Relaxed structures from a DFT study of C on O's site next to Mg on Hf's site in HfZrO4 (Pc); polar orthorhombic phase, Hf and Zr in alternate (001) planes, on the O site with 2 Hf at 2.04 to 2.13 Å and 1 Zr at 2.17 Å

They can include metastable forms, forms that only their symmetry keeps from distorting, and reference structures, such as a clean host or a free molecule. Many lattices were held, and may come from another functional. Learned potentials proposed many of the starting structures, and made any amorphous part.

A supercell with the defect (1 C, 23 Hf, 1 Mg, 95 O and 24 Zr atoms, charge +2), relaxed in r2SCAN:
144
Lattice="-5.2731 -10.1022 5.0861 -5.25 5.0511 -10.1482 5.2808 -5.0511 -10.1641" pbc="T T T"
Zr -0.035 -1.172 -17.859
O -1.453 -4.951 -16.518
O -1.345 -0.052 -16.459
O -3.218 -2.853 -15.93
O -0.033 -2.394 -15.821
Hf -2.472 -6.24 -15.214
Mg 0.013 -4.431 -15.235
Hf -2.541 -1.144 -15.128
C 1.005 -2.316 -15.039
O -3.855 -5.255 -13.963
O -1.199 0.218 -13.957
O -1.267 -4.928 -13.901
O -3.84 -0.159 -13.95
O 0.755 -2.793 -13.827
O -4.506 -2.848 -13.463
O -4.535 -7.941 -13.437
O -1.908 -7.265 -13.426
O -1.87 -2.163 -13.423
Zr -2.753 -8.917 -12.691
Zr -5.41 -6.248 -12.703
Zr -0.142 -6.247 -12.672
Zr -2.755 -3.902 -12.714
Zr 2.543 -3.92 -12.699
Zr -2.783 1.233 -12.676
Zr -0.182 -1.08 -12.626
O -3.963 -10.301 -11.414
O -1.32 -9.844 -11.412
O -4.028 -5.261 -11.411
O 1.253 -5.226 -11.394
O 3.87 -4.869 -11.416
O -1.387 -4.85 -11.382
O -4.033 -0.19 -11.422
O -1.397 0.18 -11.422
O 1.852 -2.796 -11.029
O -3.333 -7.915 -10.856
O -6.02 -7.33 -10.921
O -3.359 -2.871 -10.897
O -6.004 -2.228 -10.892
O -0.714 -2.215 -10.921
O -3.335 2.181 -10.856
O -0.693 -7.22 -10.835
Hf 0.239 -8.896 -10.154
Hf -5.075 -3.89 -10.154
Hf -2.456 -1.227 -10.194
Hf -5.084 1.16 -10.158
Hf -2.339 -11.109 -10.08
Hf -5.051 -8.92 -10.144
Hf -2.437 -6.216 -10.143
Hf 2.842 -6.236 -10.127
Hf 0.198 -3.889 -10.147
O -1.175 -9.875 -8.862
O -3.817 -5.225 -8.884
O 1.481 -5.227 -8.871
O -6.459 -4.869 -8.894
O -1.175 -4.856 -8.875
O 4.1 -4.857 -8.893
O -3.824 -0.233 -8.94
O -6.437 0.177 -8.881
O -1.19 0.161 -8.923
O -3.834 -10.239 -8.831
O -1.934 -12.277 -8.353
O -4.566 -7.899 -8.359
O -4.556 -2.877 -8.352
O 0.754 -2.878 -8.371
O -1.907 -2.175 -8.376
O 0.745 -7.907 -8.346
O -7.199 -7.197 -8.332
O -1.924 -7.201 -8.328
O 3.426 -7.243 -8.31
O -7.175 -2.185 -8.346
O -4.488 2.142 -8.32
Zr -2.717 1.06 -7.756
Zr -0.138 -11.298 -7.588
Zr -2.778 -8.86 -7.561
Zr 2.507 -8.942 -7.618
Zr -5.401 -6.205 -7.606
Zr -0.133 -6.228 -7.613
Zr -8.044 -3.871 -7.623
Zr -2.777 -3.855 -7.608
Zr 2.53 -3.89 -7.575
Zr -5.399 -1.183 -7.592
Zr -0.117 -1.206 -7.622
O -3.941 -0.079 -6.372
O -1.389 0.217 -6.352
O 1.193 -10.261 -6.326
O -4.062 -10.243 -6.295
O -1.434 -9.926 -6.32
O -9.293 -5.245 -6.326
O -4.03 -5.221 -6.32
O 1.216 -5.23 -6.311
O -6.661 -4.838 -6.325
O -1.4 -4.846 -6.322
O -0.741 -12.313 -5.801
O -3.359 -7.874 -5.777
O -5.99 -7.244 -5.801
O -0.703 -7.249 -5.807
O -8.629 -2.851 -5.815
O 1.919 -2.88 -5.791
O -3.357 -2.826 -5.797
O -0.721 -2.176 -5.812
O -5.947 -2.157 -5.742
Hf 0.193 -13.971 -5.093
Hf -2.473 -11.284 -5.082
Hf 0.172 -8.925 -5.069
Hf -7.701 -6.225 -5.081
Hf -2.442 -6.198 -5.069
Hf -5.081 -3.866 -5.056
Hf 0.149 -3.856 -5.082
Hf -2.467 -1.143 -5.084
Hf -5.075 -8.887 -5.044
O -3.826 -10.283 -3.797
O -1.201 -9.914 -3.813
O -9.093 -5.25 -3.814
O -3.83 -5.245 -3.802
O -6.465 -4.894 -3.808
O -1.2 -4.865 -3.801
O -3.848 -0.213 -3.773
O -1.205 0.192 -3.819
O -1.935 -12.304 -3.304
O -7.202 -7.246 -3.261
O -1.929 -7.234 -3.283
O 0.696 -2.871 -3.272
O -1.925 -2.175 -3.276
O -4.573 -7.935 -3.245
O -4.57 -2.905 -3.232
Zr -2.777 -8.92 -2.525
Zr -5.422 -6.228 -2.526
Zr -0.168 -6.25 -2.525
Zr -2.779 -3.866 -2.536
Zr -0.15 -1.188 -2.541
O -1.411 -9.944 -1.254
O -4.037 -10.301 -1.247
O -4.035 -5.254 -1.236
O -1.407 -4.864 -1.244
O -3.414 -7.886 -0.723
O -6.178 -7.296 -0.732
O -3.331 -2.852 -0.7
O -0.704 -2.184 -0.694
Hf -2.467 -11.28 0.003
Hf -5.097 -8.93 -0.009
Hf -2.458 -6.228 0.011
O -3.855 -10.287 1.256
O -3.836 -5.245 1.281
O -4.585 -7.925 1.793
